Relaxed crystal structures

CuIn3Se5 (C2221), relaxed in r2SCAN:
{"group": "C222_1", "cell": {"a": 5.815, "b": 28.998, "c": 5.819}, "sites": [["Cu", "4b", 0, 0.0517, 0.25], ["In", "4b", 0, 0.2501, 0.25], ["In", "4b", 0, 0.4508, 0.25], ["In", "4b", 0, 0.8585, 0.25], ["Se", "4a", 0.2178, 0, 0], ["Se", "8c", 0.2312, 0.3052, 0.5195], ["Se", "8c", 0.237, 0.3995, 0.9645]]}

CuInSe2 (I-42d), relaxed in r2SCAN:
{"group": "I-42d", "cell": {"a": 5.804, "c": 11.67}, "sites": [["Cu", "4a", 0, 0, 0], ["In", "4b", 0, 0, 0.5], ["Se", "8d", 0.2203, 0.25, 0.125]]}

HgTl5Te2 (Pbam), relaxed in r2SCAN:
{"group": "Pbam", "cell": {"a": 7.057, "b": 14.067, "c": 5.153}, "sites": [["Hg", "2a", 0, 0, 0], ["Tl", "2c", 0, 0.5, 0], ["Tl", "4g", 0.0725, 0.2401, 0], ["Tl", "4h", 0.203, 0.8864, 0.5], ["Te", "4h", 0.2079, 0.6328, 0.5]]}

HgTl5Te2 (I4/mcm), relaxed in r2SCAN:
{"group": "I4/mcm", "cell": {"a": 9.073, "c": 12.704}, "sites": [["Hg", "4a", 0, 0, 0.25], ["Tl", "4c", 0, 0, 0], ["Tl", "16l", 0.1474, 0.6474, 0.1561], ["Te", "8h", 0.3446, 0.8446, 0]]}
